Relaxed surfaces of GdPSe (Pnma)

Miller indices refer to the conventional cell with roughly a = 17.4 Å, b = 3.8 Å, c = 4.0 Å. A slab's termination, or an adsorbate's site, needn't be the most stable one. Unless it was free, the lattice is the bulk crystal's, which may come from another functional.

A (421) slab (32 Gd, 32 P and 32 Se atoms, net moment 0.2 μB), relaxed in r2SCAN with the first 36 atoms held:
96
Lattice="8.7654 0 0 3.2965 18.7784 0 0 0 28.248" pbc="T T F"
Gd 1.44 2.995 12.011
P 8.294 5.466 11.991
Gd 3.336 12.341 12.122
P 10.454 14.765 12.22
Se 7.612 1.84 12.483
Se 8.305 18.246 12.474
Se 6.885 8.817 12.576
Se 9.488 11.189 12.585
P 7.339 14.671 12.839
Gd 5.691 17.095 12.937
Gd 4.291 7.662 13.048
P 6.202 5.192 13.068
Gd 4.998 2.371 13.605
P 3.087 4.841 13.586
Gd 6.895 11.716 13.717
P 5.247 14.14 13.815
Se 2.405 1.215 14.078
Se 3.098 17.622 14.068
Se 1.678 8.192 14.17
Se 4.281 10.565 14.18
P 10.898 14.046 14.433
Gd 9.25 16.47 14.531
Gd 7.85 7.037 14.643
P 0.995 4.567 14.662
Gd 8.557 1.746 15.2
P 6.646 4.216 15.18
Gd 10.453 11.091 15.311
P 8.806 13.516 15.409
Se 5.963 0.591 15.672
Se 6.657 16.997 15.663
Se 5.236 7.568 15.765
Se 7.84 9.94 15.775
P 5.691 13.421 16.028
Gd 4.043 15.845 16.126
Gd 2.643 6.413 16.237
P 4.554 3.942 16.257
Se 4.921 10.389 7.351
Se 3.211 1.483 7.456
Gd 0.701 0.777 8.3
P 4.294 6.894 8.387
Gd 2.486 9.406 8.421
Gd 4.815 12.875 8.562
Gd 3.048 4.262 8.781
P 5.821 15.605 8.857
Se 6.786 0.591 8.982
Se 8.558 10.071 9.13
Se 9.206 3.326 9.167
P 1.31 6.629 9.298
Se 2.305 12.336 9.268
P 3.681 15.589 9.28
Gd 7.496 18.537 9.65
Gd 6.003 8.865 9.687
P 8.951 15.802 9.815
P 7.956 6.428 9.988
P 4.58 6.084 10.367
Gd 6.71 3.681 10.469
Gd 8.642 12.985 10.527
P 6.987 15.79 10.7
Se 1.504 0.071 10.793
Se 4.115 2.507 10.808
Se 5.97 11.875 10.848
Se 3.411 9.463 11.005
P 2.42 5.813 11.193
Gd 10.893 17.691 11.284
Gd 9.468 8.397 11.463
P 3.762 15.218 11.455
Gd 3.377 0.994 16.804
P 3.582 12.987 16.845
Gd 5.268 10.479 16.964
P 1.685 3.596 17.115
Se 3.966 18.699 17.237
Se 2.56 9.269 17.336
Se 10.157 16.359 17.325
Se 8.725 6.89 17.446
Gd 7.503 15.165 17.726
Gd 6.106 5.765 17.807
P 8.309 3.292 17.928
P 9.358 12.808 17.988
P 4.895 2.98 18.258
Gd 6.809 0.404 18.567
Gd 8.654 9.676 18.646
P 7.385 12.345 18.664
P 2.79 2.799 18.967
P 3.96 12.303 18.984
Se 5.031 15.698 18.952
Se 3.611 6.211 19.092
Se 7.525 18.06 19.112
Se 6.053 8.739 19.217
Gd 11.25 14.823 19.383
Gd 1.055 5.204 19.499
P 10.694 11.889 19.582
Gd 4.8 18.522 19.829
P 8.589 2.411 19.86
Gd 3.332 8.883 19.915
Se 11.137 17.404 20.706
Se 9.652 7.922 20.794

A (221) slab (32 Gd, 32 P and 32 Se atoms, net moment 0.1 μB), relaxed in r2SCAN with the first 44 atoms held:
96
Lattice="8.7654 0 0 1.6482 17.8167 0 0 0 30.1979" pbc="T T F"
P 2.132 16.015 12.05
Se 7.612 3.657 12.317
P 6.202 7.059 12.292
Se 4.281 12.545 12.424
Se 5.008 1.322 12.732
Se 1.678 10.209 12.839
P 3.087 6.807 12.864
P 8.806 15.668 13.106
Gd 4.998 4.38 13.326
Gd 2.395 0.272 13.394
Gd 1.688 13.265 13.443
Gd 7.85 9.157 13.511
P 5.691 15.686 13.731
Se 2.405 3.328 13.997
P 0.995 6.73 13.973
Se 7.84 12.215 14.105
Se 8.567 0.992 14.412
P 6.646 6.478 14.545
Se 5.236 9.88 14.52
P 3.599 15.339 14.786
Gd 8.557 4.051 15.006
Gd 5.247 12.936 15.124
Gd 7.602 17.759 15.074
Gd 2.643 8.828 15.191
P 9.249 15.356 15.411
Se 5.963 2.999 15.678
P 4.554 6.401 15.653
Se 2.633 11.886 15.786
Se 3.36 0.663 16.093
P 1.439 6.149 16.225
Se 8.795 9.551 16.201
P 7.157 15.01 16.467
Gd 3.35 3.722 16.687
Gd 8.805 12.607 16.804
Gd 2.395 17.43 16.755
Gd 6.202 8.499 16.872
P 4.042 15.027 17.092
P 8.113 6.072 17.334
Se 0.757 2.67 17.358
Se 6.192 11.557 17.466
Se 6.919 0.334 17.773
P 4.998 5.819 17.906
Se 3.588 9.221 17.881
P 1.951 14.68 18.148
Se 3.171 2.423 7.438
Gd 3.093 5.079 8.4
Gd 0.7 1.628 8.509
Se 0.443 4.626 8.777
Se 6.764 2.023 9.134
Se 3.453 11.12 9.206
P 3.768 16.559 9.159
P 4.519 7.299 9.549
P 7.793 8.136 9.604
Gd 4.157 1.014 9.895
P 1.686 16.364 9.87
Gd 6.679 5.152 10.063
Gd 3.148 13.859 10.097
Gd 1.048 10.173 10.152
P 7.06 16.275 10.338
Se 4.107 3.923 10.644
Se 6.98 10.091 10.6
Se 9.32 12.957 10.638
P 2.639 7.326 10.662
Se 1.495 1.747 11.075
P 4.996 16.198 11.079
P 8.289 7.094 11.447
Gd 4.328 9.483 11.613
Gd 7.561 0.618 11.652
Gd 1.421 4.742 11.657
Gd 6.892 13.896 11.804
Gd 5.956 16.8 18.394
Gd 1.013 8.136 18.541
Gd 3.639 12.26 18.547
Gd 6.872 3.397 18.585
P 2.911 5.784 18.751
Se 9.706 11.132 19.124
P 7.852 14.498 19.117
P 8.561 5.553 19.536
Se 4.221 2.787 19.598
Se 7.093 8.956 19.553
Se 3.529 17.739 19.559
P 5.788 14.42 19.859
Gd 1.387 2.707 20.046
Gd 4.52 7.726 20.134
Gd 9.701 16.838 20.101
Gd 7.044 11.865 20.304
P 2.397 14.332 20.327
P 3.407 4.743 20.594
P 6.68 5.579 20.65
Se 7.748 1.76 20.993
P 9.08 14.138 21.037
Se 4.438 10.852 21.063
Se 1.991 8.248 21.422
Gd 1.738 11.243 21.691
Gd 8.104 7.799 21.799
Se 8.029 10.456 22.761
